Relaxed structures: amorphous In80Sn15Zn5 oxide

A learned potential made each cell by melting and quenching, and DFT then relaxed it at 0 K.

A cell of the glass, with its volume free (In32O62Sn6Zn2), relaxed in r2SCAN+rVV10:
102
Lattice="11.0034 0 0 0 11.0034 0 0 0 11.0034" pbc="T T T"
O 6.104 3.254 0.027
O 4.969 0.687 0.075
O 0.448 3.115 0.234
O 1.532 5.882 0.285
O 9.53 6.13 0.368
O 6.768 6.567 0.453
O 9.88 8.899 0.506
O 2.16 9.281 0.52
O 10.872 0.445 0.642
Sn 4.17 2.547 0.631
In 7.803 4.762 0.773
O 5.156 8.571 0.929
In 6.957 1.508 1.116
O 2.727 1.272 1.284
In 3.744 10.353 1.308
In 4.928 6.224 1.44
O 3.81 4.219 1.712
O 7.502 10.65 1.819
In 0.932 2.122 1.92
O 8.237 3.013 1.856
In 10.093 7.392 1.928
In 9.512 10.552 1.943
In 1.973 5.306 2.295
O 5.325 1.96 2.511
O 6.376 5.044 2.582
In 6.483 9.02 2.617
O 3.452 6.795 2.735
O 0.209 4.203 2.842
O 10.214 1.232 2.979
O 8.259 7.557 3.015
O 0.696 6.838 3.11
O 4.703 10.097 3.082
O 10.431 9.209 3.268
In 9.428 3.172 3.479
In 4.954 3.685 3.635
O 1.597 2.188 3.9
O 5.79 7.58 4.048
Sn 7.258 6.094 4.103
O 3.062 4.655 4.313
O 8.919 5.016 4.318
In 5.078 0.564 4.36
Zn 10.783 5.614 4.408
In 1.277 8.478 4.35
O 1.954 10.397 4.435
O 7.421 9.915 4.506
In 0.333 0.709 4.672
In 4.13 6.464 4.792
In 9.136 8.633 4.9
O 4.001 2.247 5.13
O 5.822 5.003 5.188
O 6.471 1.685 5.435
O 9.613 2.217 5.352
Sn 2.146 3.266 5.467
O 10.747 7.45 5.58
O 2.457 7.3 5.674
O 10.012 10.428 5.742
O 7.789 7.168 5.84
In 8.201 0.655 5.853
O 0.541 4.58 5.978
In 6.265 8.799 5.989
O 4.542 9.998 6.111
Zn 2.777 10.971 6.238
O 1.31 1.527 6.505
O 5.124 7.165 6.832
In 5.094 2.465 6.956
In 9.959 3.439 7.032
In 0.801 6.489 7.119
O 7.513 10.084 7.115
O 3.057 3.657 7.248
In 6.855 5.797 7.247
O 1.714 9.568 7.162
In 3.398 8.34 7.316
O 8.055 4.071 7.388
In 10.976 10.597 7.581
O 3.699 0.991 7.864
O 9.331 1.199 7.928
O 5.596 4.239 8.15
O 2.514 6.52 8.334
O 6.409 1.346 8.386
O 10.351 6.014 8.53
In 2.039 2.15 8.554
O 0.241 3.283 8.658
In 3.759 4.913 8.877
O 7.377 7.175 8.853
Sn 7.998 10.876 8.876
O 9.642 9.675 9.011
In 7.215 3.136 9.15
In 4.911 10.906 9.124
O 4.171 8.88 9.226
O 0.858 0.488 9.278
O 0.666 8.218 9.511
In 9.42 7.579 9.614
O 6.616 9.776 9.807
O 3.271 3.179 9.95
In 10.174 1.939 10.104
Sn 5.911 7.89 10.111
O 8.887 3.815 10.16
In 10.941 4.88 10.271
O 4.355 6.399 10.328
In 2.465 7.493 10.341
O 8.262 1.108 10.452
Sn 0.471 9.894 10.56

A cell of the glass, with its volume free (In32O62Sn6Zn2), relaxed in r2SCAN+rVV10:
102
Lattice="11.0029 0 0 0 11.0029 0 0 0 11.0029" pbc="T T T"
O 3.026 3.82 0.108
O 9.102 6.64 0.197
In 7.028 7.198 0.308
O 3.103 9.442 0.27
O 9.625 1.701 0.535
Sn 4.781 4.678 0.625
In 2.643 1.844 0.705
In 5.06 10.468 0.668
In 1.401 6 0.805
O 0.375 7.933 0.893
O 6.875 0.804 1.106
O 8.355 4.03 1.187
In 1.314 9.745 1.333
O 3.451 6.286 1.363
In 10.346 3.556 1.552
In 8.992 10.96 1.637
O 6.062 5.878 1.779
O 1.227 2.731 1.953
O 5.304 3.279 2.013
O 3.715 0.753 2.094
O 7.875 8.147 2.116
O 0.091 5.464 2.325
In 9.521 6.9 2.309
O 10.95 10.834 2.59
In 5.77 1.324 2.842
In 7.102 4.253 2.817
O 5.429 10.049 2.814
O 2.067 8.971 3.248
In 4.447 6.31 3.283
O 8.082 10.827 3.529
O 9.812 2.524 3.559
In 0.802 1.831 3.712
Zn 1.15 6.844 3.718
O 8.555 5.485 3.769
In 6.988 8.982 3.761
In 3.529 10.429 3.788
O 10.49 7.938 3.892
O 2.639 5.645 3.974
O 7.1 2.491 4.084
O 5.688 4.847 4.42
In 0.414 9.77 4.444
O 5.552 7.582 4.459
O 1.893 0.456 4.761
O 4.896 1.126 4.798
Sn 8.623 1.237 4.843
In 9.894 4.244 5.12
O 0.288 5.792 5.254
In 7.061 6.17 5.297
O 0.903 3.161 5.402
In 5.392 3.091 5.506
O 7.988 8.145 5.592
O 4.102 9.719 5.626
O 10.104 10.988 5.616
Sn 2.081 4.93 5.822
O 3.405 3.411 5.956
In 9.928 7.241 5.96
O 9.152 2.65 6.149
O 7.297 0.67 6.35
O 0.354 8.695 6.423
O 8.726 5.575 6.496
O 2.727 6.782 6.48
Sn 5.433 10.953 6.456
In 2.202 1.788 6.634
In 4.349 8 6.704
O 5.848 6.563 7.053
O 6.313 3.331 7.388
O 4.14 1.029 7.506
Sn 10.617 10.272 7.53
O 1.436 0.141 7.57
O 5.887 9.369 7.593
O 1.204 5.02 7.664
In 7.408 7.971 7.73
In 8.09 2.198 7.798
In 1.43 7.391 8.062
O 8.923 9.251 8.294
O 9.674 0.764 8.529
O 10.402 6.916 8.539
O 3.264 8.608 8.528
O 3.992 4.097 8.568
In 5.904 5.107 8.557
O 1.62 2.445 8.852
In 4.957 2.225 9.007
O 0.621 9.274 9.127
O 7.573 6.393 9.152
O 6.937 1.185 9.287
O 9.011 3.318 9.34
Sn 2.128 4.343 9.276
In 2.492 10.506 9.299
Zn 8.07 10.645 9.43
In 9.48 5.319 9.461
In 10.864 1.873 9.822
O 2.211 6.371 9.876
In 10.082 8.309 10.174
O 4.027 0.843 10.305
O 6.013 3.631 10.299
O 5.187 6.14 10.26
In 3.874 7.719 10.394
O 0.294 4.43 10.583
O 5.778 8.764 10.742
O 1.239 0.458 10.873
In 7.654 2.471 10.957
O 8.882 9.812 10.962
